Relaxed structures from a DFT study of an adlayer of SiF on Si-terminated C49-TiSi2(021) (axes a < c < b)

They can include metastable forms and reference structures, such as a clean host or a free molecule. Learned potentials proposed many of the starting structures, and made any amorphous part.

A slab (F13Si73Ti30), relaxed in rev-vdW-DF2 with the first 50 atoms held:
116
Lattice="11.7086 0 0 -1.6479 11.592 0 0 0 25" pbc="T T F"
Si 1.822 2.099 6
Si 10.859 4.418 6
Si 8.188 6.736 6
Si 5.517 9.055 6
Si 2.845 11.373 6
Si 8.806 2.053 6.371
Si 6.135 4.371 6.371
Si 3.464 6.689 6.371
Si 0.793 9.008 6.371
Si 9.83 11.326 6.371
Ti 7.108 0.096 7.026
Ti 4.437 2.414 7.026
Ti 1.766 4.732 7.026
Ti -0.906 7.051 7.026
Ti 8.132 9.369 7.026
Ti 11.299 2.226 7.299
Ti 8.627 4.544 7.299
Ti 5.956 6.863 7.299
Ti 3.285 9.181 7.299
Ti 0.614 11.499 7.299
Si 9.6 0.269 7.954
Si 6.929 2.587 7.954
Si 4.258 4.906 7.954
Si 1.586 7.224 7.954
Si -1.085 9.543 7.954
Si 4.876 0.222 8.325
Si 2.205 2.541 8.325
Si -0.466 4.859 8.325
Si 8.571 7.177 8.325
Si 5.9 9.496 8.325
Si 0.732 0.844 9.162
Si 9.77 3.162 9.162
Si 7.098 5.481 9.162
Si 4.427 7.799 9.162
Si 1.756 10.117 9.162
Si 7.717 0.797 9.533
Si 5.045 3.115 9.533
Si 2.374 5.434 9.533
Si -0.297 7.752 9.533
Si 8.74 10.07 9.533
Ti 3.347 1.158 10.188
Ti 0.676 3.477 10.188
Ti 9.713 5.795 10.188
Ti 7.042 8.114 10.188
Ti 4.371 10.432 10.188
Ti 10.209 0.97 10.46
Ti 7.538 3.289 10.46
Ti 4.866 5.607 10.46
Ti 2.195 7.926 10.46
Ti -0.476 10.244 10.46
Si 5.863 1.323 11.109
Si 3.164 3.685 11.105
Si 0.501 5.98 11.12
Si 9.554 8.294 11.126
Si 6.862 10.617 11.129
Si 1.106 1.303 11.485
Si 10.185 3.616 11.505
Si 7.515 5.93 11.469
Si 4.783 8.244 11.501
Si 2.143 10.551 11.491
Si 8.696 1.924 12.276
Si 6.049 4.283 12.345
Si 0.676 8.88 12.379
Si 9.729 11.194 12.361
Si 3.418 6.653 12.546
Si 3.957 1.848 12.604
Si 1.259 4.175 12.719
Si 7.679 8.819 12.702
Si 10.285 6.434 12.774
Si 5.001 11.124 12.799
Ti 8.607 4.495 13.33
Ti 5.975 6.81 13.258
Ti 0.583 11.49 13.285
Ti 11.325 2.182 13.399
Ti 3.254 9.237 13.426
Ti 6.471 2.117 13.522
Ti 3.809 4.314 13.573
Ti 1.094 6.668 13.592
Ti 7.492 11.377 13.579
Ti 10.147 8.96 13.67
Si 2.161 2.459 14.227
Si 8.357 7.027 14.272
Si 4.634 0.269 14.392
Si -0.536 4.772 14.397
Si 5.89 9.113 14.426
Si 8.998 2.261 14.572
Si 0.921 9.384 14.739
Si 9.899 11.399 14.743
Si 6.456 4.492 14.819
Si 4.739 2.582 15.342
Si 2.435 5.356 15.395
Si 4.706 6.299 15.395
Si 2.728 7.798 15.48
Si 7.32 0.786 15.557
Si -0.278 7.474 15.555
Si 4.343 10.35 15.735
Si 2.367 0.38 15.764
Si 7.624 10.156 15.81
Si 0.512 1.818 15.932
Si 9.254 4.756 15.856
Si 9.297 8.582 16.316
F 9.27 3.511 16.928
F 1.996 4.837 16.857
F 4.672 2.636 16.951
Si 6.282 5.675 16.971
F 7.426 1.334 17.076
F -0.019 7.083 17.105
F 2.484 8.022 17.068
F 1.284 11.371 17.148
Si 8.497 6.55 17.166
F 0.025 2.453 17.317
F 4.075 10.076 17.291
F 7.171 10.584 17.315
F 10.083 9.434 17.487
F 5.931 4.861 18.309
F 8.836 6.38 18.737

A slab (F13Si73Ti30), relaxed in rev-vdW-DF2 with the first 50 atoms held:
116
Lattice="11.7086 0 0 -1.6479 11.592 0 0 0 25" pbc="T T F"
Si 1.822 2.099 6
Si 10.859 4.418 6
Si 8.188 6.736 6
Si 5.517 9.055 6
Si 2.845 11.373 6
Si 8.806 2.053 6.371
Si 6.135 4.371 6.371
Si 3.464 6.689 6.371
Si 0.793 9.008 6.371
Si 9.83 11.326 6.371
Ti 7.108 0.096 7.026
Ti 4.437 2.414 7.026
Ti 1.766 4.732 7.026
Ti -0.906 7.051 7.026
Ti 8.132 9.369 7.026
Ti 11.299 2.226 7.299
Ti 8.627 4.544 7.299
Ti 5.956 6.863 7.299
Ti 3.285 9.181 7.299
Ti 0.614 11.499 7.299
Si 9.6 0.269 7.954
Si 6.929 2.587 7.954
Si 4.258 4.906 7.954
Si 1.586 7.224 7.954
Si -1.085 9.543 7.954
Si 4.876 0.222 8.325
Si 2.205 2.541 8.325
Si -0.466 4.859 8.325
Si 8.571 7.177 8.325
Si 5.9 9.496 8.325
Si 0.732 0.844 9.162
Si 9.77 3.162 9.162
Si 7.098 5.481 9.162
Si 4.427 7.799 9.162
Si 1.756 10.117 9.162
Si 7.717 0.797 9.533
Si 5.045 3.115 9.533
Si 2.374 5.434 9.533
Si -0.297 7.752 9.533
Si 8.74 10.07 9.533
Ti 3.347 1.158 10.188
Ti 0.676 3.477 10.188
Ti 9.713 5.795 10.188
Ti 7.042 8.114 10.188
Ti 4.371 10.432 10.188
Ti 10.209 0.97 10.46
Ti 7.538 3.289 10.46
Ti 4.866 5.607 10.46
Ti 2.195 7.926 10.46
Ti -0.476 10.244 10.46
Si 5.864 1.323 11.107
Si 3.164 3.685 11.106
Si 0.501 5.979 11.121
Si 9.553 8.294 11.126
Si 6.861 10.617 11.132
Si 1.107 1.302 11.485
Si 10.184 3.615 11.504
Si 7.516 5.931 11.468
Si 4.782 8.243 11.5
Si 2.143 10.552 11.491
Si 8.697 1.921 12.275
Si 6.049 4.283 12.345
Si 0.676 8.881 12.379
Si 9.729 11.191 12.36
Si 3.417 6.652 12.545
Si 3.958 1.849 12.602
Si 1.261 4.174 12.721
Si 7.677 8.82 12.705
Si 10.285 6.436 12.773
Si 4.995 11.128 12.805
Ti 8.608 4.498 13.328
Ti 5.974 6.811 13.256
Ti 0.584 11.495 13.292
Ti 11.324 2.185 13.4
Ti 3.254 9.237 13.423
Ti 6.476 2.117 13.521
Ti 3.81 4.313 13.575
Ti 1.095 6.668 13.592
Ti 7.493 11.378 13.585
Ti 10.147 8.959 13.669
Si 2.17 2.454 14.238
Si 8.356 7.028 14.272
Si 4.625 0.266 14.39
Si -0.536 4.772 14.397
Si 5.876 9.111 14.423
Si 8.999 2.268 14.569
Si 0.928 9.384 14.737
Si 9.896 11.404 14.741
Si 6.456 4.495 14.817
Si 4.753 2.575 15.338
Si 2.435 5.357 15.395
Si 4.708 6.298 15.395
Si 2.727 7.798 15.479
Si 7.333 0.786 15.56
Si -0.28 7.481 15.552
Si 4.335 10.365 15.737
Si 2.276 0.375 15.77
Si 7.589 10.149 15.82
Si 0.466 1.864 15.916
Si 9.249 4.77 15.852
Si 9.292 8.599 16.305
F 4.67 2.618 16.947
F 9.253 3.528 16.927
F 1.995 4.839 16.857
Si 6.287 5.676 16.969
F 7.45 1.332 17.079
F -0.026 7.096 17.104
F 2.486 8.02 17.067
F 1.231 11.393 17.148
Si 8.498 6.566 17.163
F -0.001 2.49 17.312
F 4.051 10.091 17.291
F 7.127 10.548 17.331
F 10.08 9.458 17.469
F 5.94 4.856 18.305
F 8.839 6.395 18.734

A slab (F13Si73Ti30), relaxed in rev-vdW-DF2 with the first 50 atoms held:
116
Lattice="11.7086 0 0 -1.6479 11.592 0 0 0 25" pbc="T T F"
Si 1.822 2.099 6
Si 10.859 4.418 6
Si 8.188 6.736 6
Si 5.517 9.055 6
Si 2.845 11.373 6
Si 8.806 2.053 6.371
Si 6.135 4.371 6.371
Si 3.464 6.689 6.371
Si 0.793 9.008 6.371
Si 9.83 11.326 6.371
Ti 7.108 0.096 7.026
Ti 4.437 2.414 7.026
Ti 1.766 4.732 7.026
Ti -0.906 7.051 7.026
Ti 8.132 9.369 7.026
Ti 11.299 2.226 7.299
Ti 8.627 4.544 7.299
Ti 5.956 6.863 7.299
Ti 3.285 9.181 7.299
Ti 0.614 11.499 7.299
Si 9.6 0.269 7.954
Si 6.929 2.587 7.954
Si 4.258 4.906 7.954
Si 1.586 7.224 7.954
Si -1.085 9.543 7.954
Si 4.876 0.222 8.325
Si 2.205 2.541 8.325
Si -0.466 4.859 8.325
Si 8.571 7.177 8.325
Si 5.9 9.496 8.325
Si 0.732 0.844 9.162
Si 9.77 3.162 9.162
Si 7.098 5.481 9.162
Si 4.427 7.799 9.162
Si 1.756 10.117 9.162
Si 7.717 0.797 9.533
Si 5.045 3.115 9.533
Si 2.374 5.434 9.533
Si -0.297 7.752 9.533
Si 8.74 10.07 9.533
Ti 3.347 1.158 10.188
Ti 0.676 3.477 10.188
Ti 9.713 5.795 10.188
Ti 7.042 8.114 10.188
Ti 4.371 10.432 10.188
Ti 10.209 0.97 10.46
Ti 7.538 3.289 10.46
Ti 4.866 5.607 10.46
Ti 2.195 7.926 10.46
Ti -0.476 10.244 10.46
Si 5.856 1.335 11.121
Si 3.163 3.666 11.088
Si 0.492 5.99 11.087
Si 9.569 8.287 11.129
Si 6.869 10.613 11.097
Si 1.103 1.302 11.484
Si 10.161 3.615 11.505
Si 7.508 5.935 11.472
Si 4.81 8.263 11.492
Si 2.148 10.548 11.5
Si 8.668 1.942 12.319
Si 6.041 4.305 12.366
Si 3.379 6.583 12.356
Si 0.723 8.895 12.44
Si 9.752 11.192 12.37
Si 3.957 1.87 12.643
Si 1.234 4.172 12.64
Si 7.704 8.833 12.688
Si 10.335 6.395 12.752
Si 5.014 11.116 12.768
Ti 5.993 6.879 13.3
Ti 0.619 11.529 13.306
Ti 11.308 2.184 13.378
Ti 8.574 4.489 13.354
Ti 3.29 9.171 13.43
Ti 7.505 11.362 13.517
Ti 6.395 2.119 13.581
Ti 3.781 4.323 13.556
Ti 1.123 6.624 13.578
Ti 10.19 8.963 13.686
Si 4.713 0.11 14.23
Si 2.058 2.498 14.178
Si 8.451 7.038 14.182
Si -0.521 4.718 14.426
Si 5.935 9.286 14.383
Si 8.982 2.208 14.635
Si 3.95 6.666 14.716
Si 6.321 4.522 14.76
Si 9.836 11.402 14.753
Si 0.835 9.642 14.875
Si 2.181 5.072 15.352
Si 4.592 2.577 15.505
Si -0.248 7.5 15.467
Si 2.292 7.987 15.605
Si 7.072 1.016 15.716
Si 7.775 10.286 15.81
Si 4.412 10.424 15.8
Si 2.875 0.749 15.86
Si 9.271 4.766 15.867
Si 6.463 6.668 15.893
Si 0.665 1.63 15.977
Si 9.389 8.709 16.371
F 2.038 4.851 16.936
F 4.79 3.102 17.032
F 9.275 3.591 17.005
Si 8.532 6.646 17.049
F -0.151 7.04 17.028
F 5.366 7.052 17.05
F 7.218 1.521 17.237
F 2.396 7.926 17.203
F 7.239 10.878 17.231
F 1.62 11.491 17.194
F 0.026 2.282 17.299
F 4.116 9.979 17.31
F 10.247 9.496 17.521
F 8.349 6.445 18.637

A slab (F13Si73Ti30), relaxed in rev-vdW-DF2 with the first 50 atoms held:
116
Lattice="11.7086 0 0 -1.6479 11.592 0 0 0 25" pbc="T T F"
Si 1.822 2.099 6
Si 10.859 4.418 6
Si 8.188 6.736 6
Si 5.517 9.055 6
Si 2.845 11.373 6
Si 8.806 2.053 6.371
Si 6.135 4.371 6.371
Si 3.464 6.689 6.371
Si 0.793 9.008 6.371
Si 9.83 11.326 6.371
Ti 7.108 0.096 7.026
Ti 4.437 2.414 7.026
Ti 1.766 4.732 7.026
Ti -0.906 7.051 7.026
Ti 8.132 9.369 7.026
Ti 11.299 2.226 7.299
Ti 8.627 4.544 7.299
Ti 5.956 6.863 7.299
Ti 3.285 9.181 7.299
Ti 0.614 11.499 7.299
Si 9.6 0.269 7.954
Si 6.929 2.587 7.954
Si 4.258 4.906 7.954
Si 1.586 7.224 7.954
Si -1.085 9.543 7.954
Si 4.876 0.222 8.325
Si 2.205 2.541 8.325
Si -0.466 4.859 8.325
Si 8.571 7.177 8.325
Si 5.9 9.496 8.325
Si 0.732 0.844 9.162
Si 9.77 3.162 9.162
Si 7.098 5.481 9.162
Si 4.427 7.799 9.162
Si 1.756 10.117 9.162
Si 7.717 0.797 9.533
Si 5.045 3.115 9.533
Si 2.374 5.434 9.533
Si -0.297 7.752 9.533
Si 8.74 10.07 9.533
Ti 3.347 1.158 10.188
Ti 0.676 3.477 10.188
Ti 9.713 5.795 10.188
Ti 7.042 8.114 10.188
Ti 4.371 10.432 10.188
Ti 10.209 0.97 10.46
Ti 7.538 3.289 10.46
Ti 4.866 5.607 10.46
Ti 2.195 7.926 10.46
Ti -0.476 10.244 10.46
Si 5.84 1.342 11.097
Si 3.183 3.669 11.129
Si 0.488 5.973 11.089
Si 9.533 8.312 11.14
Si 6.908 10.6 11.094
Si 1.116 1.252 11.479
Si 10.152 3.642 11.465
Si 7.489 5.937 11.497
Si 4.83 8.239 11.511
Si 2.159 10.585 11.505
Si 8.718 1.944 12.308
Si 3.36 6.547 12.317
Si 6.055 4.248 12.369
Si 0.71 8.934 12.352
Si 9.793 11.255 12.523
Si 5.005 11.091 12.617
Si 3.943 1.892 12.709
Si 1.303 4.16 12.747
Si 10.286 6.491 12.798
Si 7.591 8.79 12.817
Ti 11.271 2.242 13.218
Ti 8.603 4.496 13.319
Ti 5.904 6.794 13.384
Ti 3.262 9.177 13.361
Ti 0.619 11.536 13.409
Ti 6.476 2.004 13.53
Ti 1.097 6.704 13.462
Ti 3.829 4.359 13.639
Ti 10.191 8.984 13.594
Ti 7.478 11.351 13.55
Si 4.885 0.067 14.143
Si -0.558 4.752 14.222
Si 8.451 7.058 14.331
Si 2.038 2.464 14.364
Si 5.766 9.506 14.394
Si 3.586 6.828 14.638
Si 8.951 2.273 14.681
Si 6.268 4.502 14.772
Si 0.981 8.874 14.752
Si 7.424 0.487 15.333
Si 11.056 0.932 15.336
Si 8.692 10.222 15.408
Si 4.77 2.466 15.491
Si -0.648 10.577 15.515
Si 1.539 5.887 15.787
Si 3.134 0.622 15.871
Si 5.864 7.696 15.896
Si 2.633 10.136 15.968
Si 10.039 4.423 16.287
Si 1.647 3.609 16.438
Si 7.717 4.756 16.621
Si 7.941 7.087 16.663
F 7.32 0.34 16.931
F 8.181 9.943 16.919
Si 11.281 2.536 17.04
F 5.303 2.628 17.017
F 1.607 6.766 17.148
F 4.787 7.471 17.098
F -0.464 10.203 17.092
F 10.643 5.643 17.22
F 2.402 0.977 17.29
F 3.457 9.716 17.281
F 2.788 3.574 17.584
F 8.813 7.599 17.904
F 7.361 4.013 18.005
F 11.074 2.217 18.603

A slab (F15Si75Ti30), relaxed in rev-vdW-DF2 with the first 50 atoms held:
120
Lattice="11.7086 0 0 -1.6479 11.592 0 0 0 25" pbc="T T F"
Si 1.822 2.099 6
Si 10.859 4.418 6
Si 8.188 6.736 6
Si 5.517 9.055 6
Si 2.845 11.373 6
Si 8.806 2.053 6.371
Si 6.135 4.371 6.371
Si 3.464 6.689 6.371
Si 0.793 9.008 6.371
Si 9.83 11.326 6.371
Ti 7.108 0.096 7.026
Ti 4.437 2.414 7.026
Ti 1.766 4.732 7.026
Ti -0.906 7.051 7.026
Ti 8.132 9.369 7.026
Ti 11.299 2.226 7.299
Ti 8.627 4.544 7.299
Ti 5.956 6.863 7.299
Ti 3.285 9.181 7.299
Ti 0.614 11.499 7.299
Si 9.6 0.269 7.954
Si 6.929 2.587 7.954
Si 4.258 4.906 7.954
Si 1.586 7.224 7.954
Si -1.085 9.543 7.954
Si 4.876 0.222 8.325
Si 2.205 2.541 8.325
Si -0.466 4.859 8.325
Si 8.571 7.177 8.325
Si 5.9 9.496 8.325
Si 0.732 0.844 9.162
Si 9.77 3.162 9.162
Si 7.098 5.481 9.162
Si 4.427 7.799 9.162
Si 1.756 10.117 9.162
Si 7.717 0.797 9.533
Si 5.045 3.115 9.533
Si 2.374 5.434 9.533
Si -0.297 7.752 9.533
Si 8.74 10.07 9.533
Ti 3.347 1.158 10.188
Ti 0.676 3.477 10.188
Ti 9.713 5.795 10.188
Ti 7.042 8.114 10.188
Ti 4.371 10.432 10.188
Ti 10.209 0.97 10.46
Ti 7.538 3.289 10.46
Ti 4.866 5.607 10.46
Ti 2.195 7.926 10.46
Ti -0.476 10.244 10.46
Si 5.847 1.333 11.116
Si 3.186 3.646 11.082
Si 0.483 5.992 11.114
Si 6.858 10.607 11.12
Si 9.539 8.306 11.154
Si 1.112 1.272 11.489
Si 10.16 3.622 11.485
Si 7.488 5.928 11.488
Si 4.807 8.253 11.476
Si 2.124 10.552 11.486
Si 8.718 1.933 12.331
Si 6.015 4.231 12.288
Si 3.36 6.555 12.334
Si 0.657 8.901 12.377
Si 9.729 11.165 12.377
Si 1.278 4.156 12.604
Si 7.63 8.75 12.711
Si 3.967 1.843 12.764
Si 10.273 6.512 12.769
Si 4.987 11.112 12.804
Ti 11.3 2.217 13.323
Ti 5.897 6.85 13.282
Ti 3.259 9.144 13.303
Ti 8.631 4.551 13.366
Ti 0.58 11.491 13.365
Ti 6.501 2.112 13.534
Ti 3.761 4.329 13.57
Ti 1.12 6.698 13.584
Ti 7.459 11.33 13.573
Ti 10.141 8.937 13.825
Si 4.717 0.045 14.233
Si 2.041 2.462 14.213
Si -0.486 4.739 14.225
Si 5.743 9.35 14.394
Si 8.324 7.057 14.484
Si 6.258 4.681 14.582
Si 11.485 0.018 14.741
Si 9 2.334 14.665
Si 3.581 6.796 14.727
Si 1.029 9.15 14.749
Si 2.013 4.983 15.278
Si 8.165 9.682 15.297
Si -0.556 7.103 15.623
Si 4.697 3.266 15.739
Si 7.972 0.509 15.797
Si 11.033 2.83 15.843
Si 2.539 0.003 16.003
Si 5.682 1.129 16.062
Si 8.124 4.553 16.127
Si -0.864 10.079 16.29
Si 7.08 6.618 16.575
Si 4.715 9.514 16.59
Si 10.306 5.026 16.668
Si 2.394 9.924 16.686
Si 4.771 7.178 16.753
F 2.539 1.34 16.943
F 1.824 4.815 16.871
F 7.89 9.644 16.884
F -0.068 2.092 17.142
F 0.161 7.486 17.053
F 8.698 0.719 17.234
F 7.597 3.404 17.168
F 4.715 3.992 17.195
F 5.32 0.791 17.614
F 10.319 9.678 17.753
F 7.715 7.216 17.94
F 5.417 10.11 17.921
F 4.075 6.569 18.068
F 1.993 9.256 18.099
F 10.828 5.074 18.188

A slab (F15Si75Ti30), relaxed in rev-vdW-DF2 with the first 50 atoms held:
120
Lattice="11.7086 0 0 -1.6479 11.592 0 0 0 25" pbc="T T F"
Si 1.822 2.099 6
Si 10.859 4.418 6
Si 8.188 6.736 6
Si 5.517 9.055 6
Si 2.845 11.373 6
Si 8.806 2.053 6.371
Si 6.135 4.371 6.371
Si 3.464 6.689 6.371
Si 0.793 9.008 6.371
Si 9.83 11.326 6.371
Ti 7.108 0.096 7.026
Ti 4.437 2.414 7.026
Ti 1.766 4.732 7.026
Ti -0.906 7.051 7.026
Ti 8.132 9.369 7.026
Ti 11.299 2.226 7.299
Ti 8.627 4.544 7.299
Ti 5.956 6.863 7.299
Ti 3.285 9.181 7.299
Ti 0.614 11.499 7.299
Si 9.6 0.269 7.954
Si 6.929 2.587 7.954
Si 4.258 4.906 7.954
Si 1.586 7.224 7.954
Si -1.085 9.543 7.954
Si 4.876 0.222 8.325
Si 2.205 2.541 8.325
Si -0.466 4.859 8.325
Si 8.571 7.177 8.325
Si 5.9 9.496 8.325
Si 0.732 0.844 9.162
Si 9.77 3.162 9.162
Si 7.098 5.481 9.162
Si 4.427 7.799 9.162
Si 1.756 10.117 9.162
Si 7.717 0.797 9.533
Si 5.045 3.115 9.533
Si 2.374 5.434 9.533
Si -0.297 7.752 9.533
Si 8.74 10.07 9.533
Ti 3.347 1.158 10.188
Ti 0.676 3.477 10.188
Ti 9.713 5.795 10.188
Ti 7.042 8.114 10.188
Ti 4.371 10.432 10.188
Ti 10.209 0.97 10.46
Ti 7.538 3.289 10.46
Ti 4.866 5.607 10.46
Ti 2.195 7.926 10.46
Ti -0.476 10.244 10.46
Si 5.843 1.336 11.119
Si 3.171 3.654 11.118
Si 0.5 5.973 11.118
Si 9.537 8.291 11.119
Si 6.866 10.609 11.119
Si 1.133 1.305 11.488
Si 10.17 3.623 11.487
Si 7.499 5.942 11.488
Si 4.827 8.26 11.488
Si 2.156 10.579 11.488
Si 8.72 1.953 12.333
Si 6.049 4.272 12.333
Si 3.377 6.59 12.334
Si 0.707 8.908 12.333
Si 9.743 11.226 12.333
Si 3.94 1.842 12.756
Si 1.269 4.16 12.755
Si 10.306 6.479 12.756
Si 7.635 8.797 12.755
Si 4.964 11.116 12.756
Ti 11.29 2.216 13.359
Ti 8.619 4.535 13.359
Ti 5.948 6.853 13.36
Ti 3.276 9.171 13.359
Ti 0.605 11.49 13.359
Ti 6.465 2.053 13.538
Ti 3.794 4.371 13.538
Ti 1.123 6.689 13.538
Ti 10.16 9.008 13.537
Ti 7.488 11.327 13.538
Si 4.825 0.162 14.401
Si 2.153 2.48 14.4
Si -0.518 4.799 14.4
Si 8.519 7.118 14.401
Si 5.846 9.435 14.401
Si 0.008 0.008 14.659
Si 9.046 2.327 14.658
Si 6.373 4.646 14.659
Si 3.702 6.964 14.66
Si 1.03 9.282 14.659
Si 7.562 0.62 15.314
Si 4.892 2.936 15.313
Si 2.219 5.255 15.313
Si -0.453 7.573 15.312
Si 8.584 9.892 15.312
Si 11.086 1.98 16.186
Si 8.414 4.298 16.185
Si 5.743 6.617 16.188
Si 3.07 8.932 16.189
Si 0.399 11.252 16.188
Si 1.654 1.904 16.689
Si 10.69 4.223 16.689
Si 8.019 6.541 16.69
Si 5.346 8.86 16.69
Si 2.676 11.176 16.689
F 7.348 0.372 16.89
F 4.673 2.687 16.889
F 2 5.006 16.889
F -0.669 7.321 16.888
F 8.369 9.639 16.888
F 10.254 1.023 17.216
F 7.581 3.341 17.213
F 4.911 5.658 17.216
F 2.237 7.975 17.218
F -0.432 10.294 17.216
F 4.856 0.196 18.068
F 2.184 2.515 18.069
F -0.49 4.832 18.07
F 8.549 7.151 18.07
F 5.877 9.474 18.069

A slab (F18Si78Ti30), relaxed in rev-vdW-DF2 with the first 50 atoms held:
126
Lattice="11.7086 0 0 -1.6479 11.592 0 0 0 25" pbc="T T F"
Si 1.822 2.099 6
Si 10.859 4.418 6
Si 8.188 6.736 6
Si 5.517 9.055 6
Si 2.845 11.373 6
Si 8.806 2.053 6.371
Si 6.135 4.371 6.371
Si 3.464 6.689 6.371
Si 0.793 9.008 6.371
Si 9.83 11.326 6.371
Ti 7.108 0.096 7.026
Ti 4.437 2.414 7.026
Ti 1.766 4.732 7.026
Ti -0.906 7.051 7.026
Ti 8.132 9.369 7.026
Ti 11.299 2.226 7.299
Ti 8.627 4.544 7.299
Ti 5.956 6.863 7.299
Ti 3.285 9.181 7.299
Ti 0.614 11.499 7.299
Si 9.6 0.269 7.954
Si 6.929 2.587 7.954
Si 4.258 4.906 7.954
Si 1.586 7.224 7.954
Si -1.085 9.543 7.954
Si 4.876 0.222 8.325
Si 2.205 2.541 8.325
Si -0.466 4.859 8.325
Si 8.571 7.177 8.325
Si 5.9 9.496 8.325
Si 0.732 0.844 9.162
Si 9.77 3.162 9.162
Si 7.098 5.481 9.162
Si 4.427 7.799 9.162
Si 1.756 10.117 9.162
Si 7.717 0.797 9.533
Si 5.045 3.115 9.533
Si 2.374 5.434 9.533
Si -0.297 7.752 9.533
Si 8.74 10.07 9.533
Ti 3.347 1.158 10.188
Ti 0.676 3.477 10.188
Ti 9.713 5.795 10.188
Ti 7.042 8.114 10.188
Ti 4.371 10.432 10.188
Ti 10.209 0.97 10.46
Ti 7.538 3.289 10.46
Ti 4.866 5.607 10.46
Ti 2.195 7.926 10.46
Ti -0.476 10.244 10.46
Si 3.174 3.658 11.146
Si 0.506 5.962 11.083
Si 9.529 8.293 11.105
Si 6.869 10.604 11.109
Si 5.839 1.345 11.154
Si 1.12 1.265 11.488
Si 10.159 3.604 11.471
Si 7.477 5.914 11.477
Si 4.802 8.238 11.45
Si 2.117 10.566 11.482
Si 3.357 6.567 12.348
Si 0.669 8.878 12.329
Si 9.722 11.168 12.325
Si 8.688 1.95 12.375
Si 6.017 4.237 12.369
Si 10.326 6.485 12.629
Si 1.286 4.164 12.747
Si 7.646 8.78 12.678
Si 5.026 11.14 12.709
Si 3.958 1.881 12.781
Ti 11.288 2.225 13.329
Ti 8.643 4.534 13.293
Ti 5.929 6.856 13.291
Ti 3.292 9.168 13.264
Ti 0.592 11.472 13.422
Ti 1.085 6.673 13.537
Ti 10.155 8.976 13.588
Ti 7.486 11.326 13.572
Ti 6.455 2.07 13.713
Ti 3.78 4.41 13.686
Si -0.635 4.738 14.189
Si 3.109 11.589 14.201
Si 2.005 2.37 14.326
Si 8.628 6.975 14.4
Si 5.731 9.368 14.385
Si 11.401 0.062 14.66
Si 6.46 4.763 14.666
Si 3.691 7.035 14.665
Si 1.205 8.982 14.677
Si 9.143 2.432 14.781
Si -0.55 7.329 15.419
Si 8.258 9.538 15.371
Si 6.69 7.545 15.578
Si 8.088 0.389 15.724
Si -0.614 10.14 15.68
Si -0.059 2.594 15.852
Si 5.156 3.321 15.915
Si 1.9 5.828 15.878
Si 5.851 0.953 16.02
Si 1.511 11.362 16.021
Si 2.768 3.641 16.171
Si 9.474 5.707 16.369
Si 4.782 10.016 16.481
Si 8.75 3.514 16.898
Si -0.047 4.71 16.892
F 0.02 1.462 17.024
F -0.293 7.735 17.006
F 8.474 9.756 16.962
F 2.799 0.933 17.089
F 6.309 7.287 17.102
F 8.685 0.58 17.222
Si 2.594 9.626 17.275
F -0.631 10.241 17.293
F 5.42 0.892 17.594
F 8.965 6.572 17.653
Si 2.476 7.258 17.705
F 2.708 3.411 17.772
Si 6.543 3.731 17.796
F 5.729 9.803 17.772
F 9.524 2.979 18.216
F 3.94 6.878 18.239
F 6.313 5.165 18.438
F 0.061 4.587 18.491
F 2.507 10.161 18.801
F 6.449 2.731 19.028
F 1.508 7.035 18.954
